Relaxed structures: P4/mmm TiAl(101) on Fm-3m Al(111)

2 cells of TiAl(101) on 4 of Al(111), with [1-1-1] along [10-1]; the film is strained by +0.2% and −1.3% in the plane and +0.3% along its normal. The learned potential PET-MAD placed the film on the substrate, for up to three pairs of terminations. DFT then relaxed up to 6 Å on each side of the interface, with the rest of the substrate held and the rest of the film rigid, and the same atoms of each slab alone.

The strained slab of P4/mmm TiAl(101) alone (10 Al and 10 Ti atoms), relaxed in r2SCAN+rVV10:
20
Lattice="5.6254 0 0 -2.8127 4.8717 0 0 0 23.04" pbc="T T F"
Al 1.386 0.803 6.842
Al -0.02 3.239 6.842
Ti 4.186 0.798 6.964
Ti 2.78 3.233 6.964
Ti -0.077 1.585 9.212
Al 2.727 1.581 9.202
Ti -1.484 4.021 9.212
Al 1.321 4.017 9.201
Ti 1.28 2.375 11.517
Al 4.093 2.375 11.517
Ti -0.126 4.811 11.517
Al 2.687 4.811 11.517
Al 1.25 0.735 13.835
Ti 4.063 0.735 13.809
Al -0.156 3.171 13.835
Ti 2.657 3.17 13.809
Ti -0.192 1.526 16.091
Ti -1.599 3.962 16.091
Al 2.61 1.519 16.224
Al 1.203 3.954 16.224
